Relaxed point defects in Ta7C6Sn2Na (R3m)

Each is one defect in a periodic cell, named by the atoms that it adds and removes. Nearby atoms may have rearranged, and its site needn't be the most stable one. Unless it was free, the lattice is the bulk crystal's, which may come from another functional.

One interstitial He atom (C42HeNa7Sn14Ta49), relaxed in LDA with the lattice free:
113
Lattice="-7.841 -2.7162 0 6.2728 -5.4324 0 -18.8184 3.6216 25.0682" pbc="T T T"
C -1.567 -6.34 1.263
C 1.569 -6.34 1.263
C -6.272 -3.624 1.263
C -3.135 -3.624 1.263
C 0.001 -3.624 1.263
C 3.137 -3.624 1.263
C -1.567 -0.908 1.263
Ta -3.135 -7.245 2.507
Ta -4.703 -4.53 2.507
Ta -1.567 -4.53 2.507
Ta 1.569 -4.53 2.508
Ta -6.272 -1.813 2.508
Ta -3.135 -1.813 2.508
Ta 0.001 -1.813 2.508
C -6.272 -5.434 3.805
C -3.135 -5.435 3.805
C 0.001 -5.435 3.806
C -7.841 -2.719 3.805
C -4.704 -2.719 3.806
C -1.567 -2.719 3.805
C -3.136 -0.003 3.806
Ta -4.704 -6.341 5.093
Ta -9.408 -3.624 5.093
Ta -6.272 -3.624 5.093
Ta -3.136 -3.624 5.093
Ta 0.001 -3.624 5.093
Ta -7.84 -0.908 5.093
Ta -4.704 -0.908 5.095
C -7.84 -4.529 6.361
C -4.704 -4.529 6.361
C -1.567 -4.529 6.361
C -12.543 -1.814 6.362
C -9.408 -1.813 6.361
C -6.272 -1.812 6.362
C -3.137 -1.814 6.362
Ta -6.272 -5.435 7.516
Ta -3.135 -5.435 7.515
Ta -10.974 -2.721 7.519
Ta -7.84 -2.718 7.516
Ta -4.707 -2.719 7.519
Ta -1.567 -2.719 7.516
Ta -6.271 0.001 7.519
Sn -12.545 -3.624 9.891
Sn -9.401 -3.629 9.893
Sn -6.28 -3.628 9.893
Sn -3.152 -3.626 9.882
Sn -14.112 -0.899 9.893
Sn -10.966 -0.921 9.882
Sn -7.834 -0.893 9.882
Na -9.548 -5.518 12.486
Na -10.957 -2.763 12.504
Na -14.084 -2.68 12.504
Na -4.752 -2.713 12.504
Na -7.842 -2.556 12.486
Na -12.403 -0.082 12.486
Na -9.408 -0.002 12.5
He -7.84 -4.529 12.676
Sn -12.545 -3.624 15.15
Sn -9.411 -3.624 15.152
Sn -6.271 -3.622 15.152
Sn -17.255 -0.909 15.154
Sn -14.112 -0.91 15.152
Sn -10.973 -0.912 15.154
Sn -7.838 -0.903 15.154
Ta -14.114 -4.53 17.526
Ta -18.819 -1.814 17.527
Ta -15.68 -1.812 17.527
Ta -12.545 -1.812 17.526
Ta -9.407 -1.815 17.527
Ta -17.248 0.903 17.526
Ta -14.113 0.903 17.53
C -17.249 -2.719 18.681
C -14.113 -2.718 18.681
C -10.976 -2.719 18.681
C -7.84 -2.718 18.684
C -18.818 -0.003 18.681
C -15.681 -0.003 18.684
C -12.544 -0.003 18.684
Ta -15.681 -3.624 19.951
Ta -12.545 -3.624 19.951
Ta -20.385 -0.908 19.951
Ta -17.249 -0.908 19.951
Ta -14.113 -0.908 19.951
Ta -10.976 -0.908 19.951
Ta -15.681 1.808 19.951
C -17.249 -4.529 21.239
C -18.817 -1.814 21.239
C -15.681 -1.813 21.239
C -12.544 -1.813 21.239
C -20.386 0.903 21.239
C -17.249 0.903 21.239
C -14.113 0.903 21.239
Ta -20.386 -2.719 22.536
Ta -17.249 -2.719 22.536
Ta -14.113 -2.719 22.536
Ta -21.954 -0.002 22.536
Ta -18.817 -0.002 22.536
Ta -15.681 -0.002 22.536
Ta -17.249 2.714 22.536
C -18.817 -3.624 23.781
C -23.522 -0.908 23.781
C -20.386 -0.908 23.781
C -17.249 -0.908 23.781
C -14.113 -0.908 23.781
C -21.954 1.808 23.781
C -18.817 1.808 23.781
Ta -21.954 -1.813 25.056
Ta -18.817 -1.813 25.056
Ta -15.681 -1.813 25.056
Ta -12.545 -1.813 25.056
Ta -23.522 0.903 25.056
Ta -20.386 0.903 25.056
Ta -17.249 0.903 25.056
